Relaxed surfaces of MnNiRhIn (F-43m)

Miller indices refer to the conventional cell with roughly a = 6.2 Å. A slab's termination, or an adsorbate's site, needn't be the most stable one. Unless it was free, the lattice is the bulk crystal's, which may come from another functional.

A (110) slab (5 In, 5 Mn, 5 Ni and 5 Rh atoms, net moment 24.5 μB), relaxed in r2SCAN:
20
Lattice="4.3566 0 0 0 6.1612 0 0 0 23.0533" pbc="T T F"
In 0 3.045 6.926
Mn 0 6.144 7.197
Rh 2.178 4.568 7.305
Ni 2.178 1.609 7.373
Rh 0 1.581 9.299
Ni 0 4.588 9.322
In 2.178 0.008 9.385
Mn 2.178 3.095 9.366
Mn 0 0.017 11.527
Ni 2.178 1.553 11.527
In 0 3.069 11.527
Rh 2.178 4.614 11.527
In 2.178 0.008 13.669
Mn 2.178 3.095 13.688
Ni 0 4.588 13.731
Rh 0 1.581 13.754
Ni 2.178 1.609 15.68
Rh 2.178 4.568 15.748
Mn 0 6.144 15.856
In 0 3.045 16.128

A (331) slab (8 In, 8 Mn, 8 Ni and 8 Rh atoms, net moment 38.6 μB), relaxed in r2SCAN with the first 12 atoms held:
32
Lattice="4.3566 0 0 2.1783 9.495 0 0 0 25.2944" pbc="T T F"
In 4.357 3.998 10.704
Ni 2.178 2.499 11.057
Mn 4.357 0.999 11.41
Rh 4.357 8.995 11.764
In 2.178 7.496 12.117
Ni 4.357 5.997 12.471
Mn 2.178 4.498 12.824
Rh 4.357 2.998 13.177
In 2.178 1.499 13.531
Ni 0 0 13.884
Mn 4.357 7.996 14.237
Rh 2.178 6.497 14.591
Mn 2.178 9.263 7.349
In 2.178 6.268 7.581
Rh 4.356 7.797 7.756
Ni 4.357 5.068 8.395
Mn 2.178 3.512 8.563
Rh 4.356 2.008 8.98
In 2.178 0.525 9.2
Ni 2.178 8.437 9.671
Mn 4.356 6.98 10.076
Rh 2.178 5.511 10.312
In 4.357 4.985 14.883
Ni 2.178 3.484 15.296
Mn 4.357 1.982 15.558
Rh 2.179 0.465 16.038
Ni 4.357 6.952 16.495
In 2.179 8.429 16.559
Mn 2.178 5.456 17.023
Rh 4.356 3.931 17.257
Ni 4.356 1.225 17.722
In 2.178 2.529 17.939

A (111) slab (3 In, 3 Mn, 3 Ni and 3 Rh atoms, net moment 14.2 μB), relaxed in r2SCAN with the first 4 atoms held:
12
Lattice="4.3566 0 0 -2.1783 3.7729 0 0 0 24.1222" pbc="T T F"
Mn 0 2.515 10.727
Rh 2.178 1.258 11.616
In 0 0 12.506
Ni 0 2.515 13.395
Mn 0 0 7.307
Rh 0 2.515 8.168
In 2.178 1.258 8.884
Ni 0 0 9.862
Mn 2.178 1.258 14.199
Rh 0 0 15.184
In 0 2.515 16.204
Ni 2.178 1.258 16.489

A (221) slab (10 In, 10 Mn, 10 Ni and 10 Rh atoms, net moment 47.8 μB), relaxed in r2SCAN with the first 16 atoms held:
40
Lattice="4.3566 0 0 0 13.0699 0 0 0 25.1221" pbc="T T F"
Ni 2.178 2.904 10.764
Rh 0 9.439 10.764
Mn 0 1.452 11.277
In 2.178 7.987 11.277
Rh 2.178 0 11.791
Ni 0 6.535 11.791
Mn 2.178 5.083 12.304
In 0 11.618 12.304
Rh 0 3.631 12.818
Ni 2.178 10.165 12.818
In 2.178 2.178 13.331
Mn 0 8.713 13.331
Ni 0 0.726 13.845
Rh 2.178 7.261 13.845
In 0 5.809 14.358
Mn 2.178 12.344 14.358
Mn 0 12.766 7.364
In 0 9.851 7.929
Rh 2.178 11.378 7.936
Mn 2.178 3.582 8.346
Rh 0 2.103 8.836
Ni 2.178 8.766 8.867
In 2.178 0.666 9.126
Mn 0 7.268 9.198
Rh 2.178 5.845 9.77
Ni 0 12.239 9.766
In 0 4.403 10.158
Mn 2.178 10.86 10.345
Ni 2.178 4.353 14.876
Rh 0 10.852 14.918
Mn 0 2.903 15.289
In 2.178 9.386 15.592
Ni 0 7.941 15.715
Rh 2.178 1.474 15.931
Mn 2.178 6.504 16.393
Ni 2.178 11.741 16.554
In 0 13.052 16.558
Rh 0 5.013 16.813
Ni 0 2.367 17.523
In 2.178 3.693 17.612
